Relaxed surfaces of MgPdCd2 (I4/mmm)

Miller indices refer to the conventional cell with roughly a = 4.1 Å, c = 8.6 Å. A slab's termination, or an adsorbate's site, needn't be the most stable one. Unless it was free, the lattice is the bulk crystal's, which may come from another functional.

A (112) slab (8 Cd, 4 Mg and 4 Pd atoms), relaxed in RPBE:
16
Lattice="5.35 0 0 0 5.8912 0 0 0 21.7568" pbc="T T F"
Cd 2.588 1.494 6.902
Cd 2.588 4.397 6.902
Mg 5.189 0 7.212
Pd 5.215 2.946 7.402
Cd 1.069 1.447 9.612
Mg 3.699 2.946 9.619
Cd 1.069 4.444 9.612
Pd 3.727 0 9.794
Pd 2.108 2.946 11.963
Mg 2.136 0 12.138
Cd 4.766 1.498 12.145
Cd 4.766 4.393 12.145
Pd 0.619 0 14.355
Mg 0.646 2.946 14.544
Cd 3.246 1.452 14.855
Cd 3.246 4.439 14.855

A (112) slab with H added as an adsorbate (16 Cd, 1 H, 8 Mg and 8 Pd atoms), relaxed in RPBE with the first 16 atoms held:
33
Lattice="5.35 5.8912 0 -5.35 5.8912 0 0 0 21.7568" pbc="T T F"
Cd -2.762 4.397 5.652
Cd 2.588 4.397 5.652
Cd -2.762 7.385 5.652
Cd 2.588 7.385 5.652
Mg -0.161 5.891 5.962
Mg 5.189 5.891 5.962
Pd -0.135 2.946 6.152
Pd -0.135 8.837 6.152
Cd 1.069 1.447 8.362
Mg -1.651 2.946 8.369
Cd 1.069 4.444 8.362
Cd 1.069 7.339 8.362
Mg -1.651 8.837 8.369
Cd 1.069 10.335 8.362
Pd -1.623 5.891 8.544
Pd 3.727 5.891 8.544
Pd 2.129 2.976 10.728
Pd 2.08 8.865 10.71
Cd -0.601 10.265 10.848
Cd -0.577 1.472 10.909
Cd -0.577 4.369 10.872
Mg -3.239 5.876 10.895
Mg 2.133 5.923 10.882
Cd -0.599 7.371 10.895
Pd 0.607 5.835 13.101
Pd -4.826 5.737 13.17
Mg 0.591 2.819 13.316
Mg 0.649 8.711 13.268
Cd -2.099 4.335 13.518
Cd 3.1 4.335 13.558
Cd -2.174 7.216 13.577
Cd 3.224 7.255 13.631
H -0.171 10.369 14.166

A (112) slab with H added as an adsorbate (16 Cd, 1 H, 8 Mg and 8 Pd atoms), relaxed in RPBE with the first 16 atoms held:
33
Lattice="5.35 5.8912 0 -5.35 5.8912 0 0 0 21.7568" pbc="T T F"
Cd -2.762 4.397 5.652
Cd 2.588 4.397 5.652
Cd -2.762 7.385 5.652
Cd 2.588 7.385 5.652
Mg -0.161 5.891 5.962
Mg 5.189 5.891 5.962
Pd -0.135 2.946 6.152
Pd -0.135 8.837 6.152
Cd 1.069 1.447 8.362
Mg -1.651 2.946 8.369
Cd 1.069 4.444 8.362
Cd 1.069 7.339 8.362
Mg -1.651 8.837 8.369
Cd 1.069 10.335 8.362
Pd -1.623 5.891 8.544
Pd 3.727 5.891 8.544
Pd 2.095 2.946 10.739
Mg -3.216 5.895 10.846
Mg 2.134 5.887 10.846
Pd 2.133 8.837 10.823
Cd -0.574 1.496 10.882
Cd -0.574 4.396 10.882
Cd -0.603 7.393 10.871
Cd -0.603 10.28 10.871
Pd -4.72 5.842 13.063
Pd 0.63 5.94 13.063
Mg 0.64 2.946 13.276
Mg 0.569 8.837 13.28
Cd -2.169 4.509 13.472
Cd 3.181 7.273 13.472
Cd 3.23 4.42 13.633
Cd -2.12 7.363 13.633
H -1.148 2.946 14.32

A (112) slab with CO added as an adsorbate (1 C, 16 Cd, 8 Mg, 1 O and 8 Pd atoms), relaxed in RPBE with the first 16 atoms held:
34
Lattice="5.35 5.8912 0 -5.35 5.8912 0 0 0 21.7568" pbc="T T F"
Cd -2.762 4.397 5.652
Cd 2.588 4.397 5.652
Cd -2.762 7.385 5.652
Cd 2.588 7.385 5.652
Mg -0.161 5.891 5.962
Mg 5.189 5.891 5.962
Pd -0.135 2.946 6.152
Pd -0.135 8.837 6.152
Cd 1.069 1.447 8.362
Mg -1.651 2.946 8.369
Cd 1.069 4.444 8.362
Cd 1.069 7.339 8.362
Mg -1.651 8.837 8.369
Cd 1.069 10.335 8.362
Pd -1.623 5.891 8.544
Pd 3.727 5.891 8.544
Pd 2.111 2.948 10.691
Pd 2.111 8.834 10.691
Cd -0.558 1.476 10.914
Cd -0.586 4.384 10.855
Mg -3.233 5.891 10.942
Mg 2.142 5.891 10.866
Cd -0.586 7.398 10.855
Cd -0.558 10.306 10.914
Pd 0.601 5.891 13.083
Mg 0.651 2.936 13.258
Mg 0.651 8.846 13.258
Pd -4.81 5.891 13.353
Cd 3.166 4.428 13.543
Cd 3.166 7.354 13.543
Cd -2.02 4.426 13.554
Cd -2.02 7.356 13.554
C -4.832 5.891 15.296
O -4.807 5.891 16.455
